Relaxed crystal structures

Ba3NiO4 (Pbam), relaxed in r2SCAN:
{"group": "Pbam", "cell": {"a": 6.782, "b": 7.128, "c": 6}, "sites": [["Ba", "2a", 0, 0, 0], ["Ba", "4h", 0.1518, 0.3284, 0.5], ["Ni", "2c", 0, 0.5, 0], ["O", "8i", 0.1569, 0.6208, 0.2227]]}

BaCrReO6 (P312), relaxed in r2SCAN:
{"group": "P312", "cell": {"a": 5.18, "c": 5.663}, "sites": [["Ba", "1a", 0, 0, 0], ["Cr", "1d", "1/3", "2/3", 0.5], ["Re", "1f", "2/3", "1/3", 0.5], ["O", "6l", 0.398, 0.0121, 0.6888]]}

Ba2Cu(AsO4)2 (C2/m), relaxed in r2SCAN:
{"group": "C2/m", "cell": {"a": 12.419, "b": 5.321, "c": 7.099, "beta": 106.92}, "sites": [["Ba", "4i", 0.3266, 0, 0.2832], ["Cu", "2a", 0, 0, 0], ["As", "4i", 0.3668, 0, 0.7976], ["O", "4i", 0.2339, 0, 0.6466], ["O", "4i", 0.4569, 0, 0.6639], ["O", "8j", 0.1211, 0.2444, 0.0503]]}

Ba3NiO4 (R3c), relaxed in r2SCAN:
{"group": "R3c", "cell": {"a": 7.833, "c": 16.693}, "sites": [["Ba", "18b", 0.4153, -0.0007, 0.25], ["Ni", "6a", 0, 0, 0.2539], ["O", "6a", 0, 0, 0.0002], ["O", "18b", 0.7685, 0.0024, 0.2476]]}
